Relaxed point defects in SnSe (Cmcm)

Each is one defect in a periodic cell, named by the atoms that it adds and removes. Nearby atoms may have rearranged, and its site needn't be the most stable one. Unless it was free, the lattice is the bulk crystal's, which may come from another functional.

One Sn vacancy (Se24Sn23, charge -2), relaxed in r2SCAN+rVV10:
47
Lattice="0 11.7871 0 -6.3732 5.8935 8.4484 6.3732 5.8935 8.4484" pbc="T T T"
Se -0.108 4.124 1.057
Sn 1.686 4.485 3.085
Se 0.11 7.774 3.146
Sn -0.363 10.46 3.071
Se -2.027 13.591 3.156
Se 2.264 13.607 3.217
Se -0.093 4.018 5.248
Se -2.157 10.047 5.21
Sn 0.431 13.133 5.23
Sn 2.541 7.213 5.279
Se 2.029 9.921 5.295
Sn -3.843 13.104 5.269
Sn -1.92 7.344 5.397
Se -4.108 7.703 7.334
Se 4.357 7.711 7.399
Se 0.028 7.753 7.402
Sn -0.38 10.429 7.376
Sn 3.879 10.395 7.41
Se 2.206 13.641 7.39
Se -2.054 13.668 7.392
Sn -2.54 16.344 7.371
Sn 1.709 16.314 7.368
Sn -4.686 10.363 7.479
Sn 2.595 7.191 9.488
Sn -1.837 7.307 9.494
Se 2.04 9.899 9.496
Se -2.225 9.986 9.494
Sn 4.812 12.997 9.503
Sn -3.957 13.194 9.497
Sn 0.386 13.156 9.491
Se -0.093 15.83 9.494
Se 4.166 15.819 9.487
Se -4.294 15.893 9.502
Sn -0.377 10.434 11.632
Sn 3.891 10.379 11.594
Se 2.208 13.642 11.608
Se -2.05 13.668 11.612
Sn -2.539 16.341 11.645
Sn 1.704 16.314 11.642
Se 0.024 19.542 11.6
Sn -1.927 19.136 13.59
Se 2.036 9.918 13.699
Se -0.091 15.8 13.742
Se -2.151 10.058 13.783
Sn 0.437 13.129 13.757
Se 0.113 19.545 15.859
Sn -0.34 22.23 15.922

One interstitial Sn atom (Se24Sn25, charge +3, atomic moments summing to 0.7 μB), loosely relaxed in r2SCAN+rVV10:
49
Lattice="0 11.7871 0 -6.3732 5.8935 8.4484 6.3732 5.8935 8.4484" pbc="T T T"
Sn 0.343 1.45 1.048
Se -0.021 4.145 1.044
Se -2.001 13.693 3.136
Sn 1.749 4.575 3.195
Se 0.019 7.728 3.191
Sn -0.457 10.484 3.198
Se 2.254 13.669 3.158
Se -0.039 4.064 5.222
Sn -3.801 13.134 5.233
Sn 0.405 13.146 5.236
Sn 2.574 7.251 5.306
Se -2.167 10.031 5.304
Se 2.024 9.956 5.295
Sn -1.936 7.36 5.443
Se -1.881 13.834 7.195
Se 2.283 13.68 7.317
Sn -2.546 16.45 7.304
Se 0.113 7.635 7.386
Se -4.111 7.779 7.4
Se 4.372 7.799 7.414
Sn -0.247 10.304 7.387
Sn -4.614 10.475 7.361
Sn 3.9 10.48 7.363
Sn 1.681 16.4 7.415
Sn -1.61 7.065 9.495
Sn 2.546 7.318 9.496
Se -2.154 9.766 9.503
Se 2.069 10.044 9.497
Sn -2.295 12.481 9.504
Sn 0.733 13.108 9.497
Sn 4.423 13.203 9.505
Sn -4.85 13.738 9.503
Se -0.056 15.745 9.499
Se 4.156 15.901 9.498
Se -4.277 16.234 9.508
Sn -0.242 10.312 11.623
Sn 1.685 16.392 11.595
Se 0.113 19.429 11.616
Sn 3.899 10.478 11.652
Se 2.283 13.671 11.686
Sn -2.546 16.458 11.713
Se -1.864 13.841 11.815
Sn -1.923 19.143 13.553
Se 2.023 9.946 13.703
Se -2.164 10.028 13.691
Sn 0.406 13.147 13.769
Se -0.029 15.852 13.779
Se 0.017 19.509 15.813
Sn -0.459 22.264 15.805

Se in place of one Sn atom (Se25Sn23, charge +2), loosely relaxed in r2SCAN+rVV10:
48
Lattice="0 11.7871 0 -6.3732 5.8935 8.4484 6.3732 5.8935 8.4484" pbc="T T T"
Se -0.141 4.167 1.049
Se 0.693 1.879 1.056
Se 2.115 13.576 3.079
Se 0.08 7.812 3.185
Sn -0.495 10.492 3.176
Se -1.982 13.631 3.157
Sn 1.787 4.595 3.35
Sn -3.751 13.094 5.213
Se -0.088 4.067 5.29
Sn -1.631 7.193 5.268
Sn 2.623 7.199 5.324
Se 1.991 9.845 5.272
Se -2.281 9.879 5.35
Sn 0.337 13.149 5.403
Sn -4.6 10.508 7.214
Se 4.387 7.733 7.392
Se 0.107 7.763 7.4
Sn -0.447 10.442 7.425
Sn 3.765 10.418 7.381
Se -1.999 13.637 7.374
Se 2.23 13.652 7.395
Sn -2.635 16.334 7.413
Sn 1.684 16.337 7.443
Se -4.263 7.706 7.49
Sn -1.636 7.206 9.498
Sn 2.594 7.189 9.493
Se -2.225 9.936 9.502
Se 2.012 9.867 9.499
Sn -3.744 13.035 9.494
Sn 0.481 13.118 9.497
Sn 4.764 13.118 9.503
Se -4.429 15.703 9.495
Se -0.116 15.801 9.498
Se 4.134 15.79 9.495
Sn -0.441 10.444 11.583
Sn 3.77 10.424 11.624
Se -2 13.635 11.629
Se 2.226 13.658 11.609
Sn -2.644 16.33 11.599
Sn 1.68 16.342 11.565
Se 0.106 19.55 11.611
Sn 0.343 13.152 13.596
Se 1.997 9.848 13.728
Se -2.273 9.891 13.651
Se -0.092 15.856 13.704
Sn -1.642 18.987 13.723
Se 0.073 19.581 15.818
Sn -0.465 22.261 15.842
